Relaxed surfaces of FePO4 (Cmcm)

Miller indices refer to the conventional cell with roughly a = 5.3 Å, b = 7.9 Å, c = 6.5 Å. A slab's termination, or an adsorbate's site, needn't be the most stable one. Unless it was free, the lattice is the bulk crystal's, which may come from another functional.

A (112) slab (10 Fe, 40 O and 10 P atoms), relaxed in r2SCAN+U:
60
Lattice="4.6982 0 0 -1.13 10.7726 0 0 0 26.1775" pbc="T T F"
O 3.937 3.544 6.528
O 0.297 1.218 7.058
O -0.614 8.708 7.346
P 0.134 2.705 7.428
O 1.48 3.397 7.537
O 3.441 6.247 7.538
Fe 2.92 4.473 7.956
Fe -1.046 10.382 8.032
P -0.633 7.446 8.267
O 0.799 7.103 8.67
O 1.872 10.24 8.662
O 4.073 2.79 8.801
O 3.277 7.868 9.511
O 0.925 0.167 9.748
O 2.433 5.157 9.907
P 1.279 10.482 10.062
O 1.592 2.856 10.277
Fe 1.728 7.171 10.357
Fe -0.04 1.929 10.572
O 3.128 0.81 10.801
O 1.262 9.216 10.94
P 2.286 4.014 10.956
O 3.734 3.568 11.348
O 0.192 6.602 11.359
O 1.575 4.484 12.199
O 2.751 7.447 12.344
O 0.53 1.788 12.586
P -0.492 6.989 12.655
O 3.339 10.194 12.767
Fe 0 3.758 13.089
Fe 1.784 9.145 13.089
O 0.229 8.095 13.411
P 0.492 0.528 13.523
O -0.53 5.729 13.591
O 1.947 0.07 13.833
O 3.124 3.033 13.979
O 4.506 0.915 14.819
O 0.964 3.949 14.83
P 2.412 3.503 15.222
O 2.306 9.074 15.237
O 1.57 6.706 15.377
Fe 0.04 5.588 15.606
Fe 2.97 0.346 15.82
O 3.106 4.661 15.901
P 2.289 7.807 16.115
O 2.265 2.36 16.27
O 3.774 7.35 16.429
O 0.291 10.422 16.666
O 0.625 4.726 17.376
O 3.899 0.414 17.508
O 1.697 8.049 17.515
P 0.633 0.071 17.91
Fe -0.084 7.907 18.146
Fe 1.778 3.044 18.222
O 1.257 1.27 18.64
O 3.218 4.12 18.64
P -0.134 4.812 18.75
O -0.516 9.582 18.832
O -0.297 6.299 19.12
O 0.762 3.973 19.649
